Relaxed crystal structures

Mo5Be2B4 (Cmmm), relaxed in r2SCAN:
{"group": "Cmmm", "cell": {"a": 3.133, "b": 22.834, "c": 3.137}, "sites": [["Mo", "2a", 0, 0, 0], ["Mo", "4i", 0, 0.3814, 0], ["Mo", "4j", 0, 0.1965, 0.5], ["Be", "4j", 0, 0.4578, 0.5], ["B", "4i", 0, 0.2721, 0], ["B", "4j", 0, 0.0879, 0.5]]}

MgMoBe4 (F-43m), relaxed in r2SCAN:
{"group": "F-43m", "cell": {"a": 6.377}, "sites": [["Mo", "4a", 0, 0, 0], ["Mg", "4c", 0.25, 0.25, 0.25], ["Be", "16e", 0.6289, 0.6289, 0.6289]]}

HfMoBe4 (F-43m), relaxed in r2SCAN:
{"group": "F-43m", "cell": {"a": 6.521}, "sites": [["Mo", "4a", 0, 0, 0], ["Hf", "4c", 0.25, 0.25, 0.25], ["Be", "16e", 0.6268, 0.6268, 0.6268]]}

NbMoBe4 (F-43m), relaxed in r2SCAN:
{"group": "F-43m", "cell": {"a": 6.414}, "sites": [["Mo", "4a", 0, 0, 0], ["Nb", "4c", 0.25, 0.25, 0.25], ["Be", "16e", 0.6261, 0.6261, 0.6261]]}

NbMoBe4 (P63mc), relaxed in r2SCAN:
{"group": "P6_3mc", "cell": {"a": 4.542, "c": 7.367}, "sites": [["Mo", "2b", "1/3", "2/3", 0.063], ["Nb", "2b", "1/3", "2/3", 0.4331], ["Be", "2a", 0, 0, 0.0004], ["Be", "6c", 0.8291, 0.1709, 0.2483]]}

TaMoBe4 (F-43m), relaxed in r2SCAN:
{"group": "F-43m", "cell": {"a": 6.404}, "sites": [["Mo", "4a", 0, 0, 0], ["Ta", "4c", 0.25, 0.25, 0.25], ["Be", "16e", 0.6258, 0.6258, 0.6258]]}
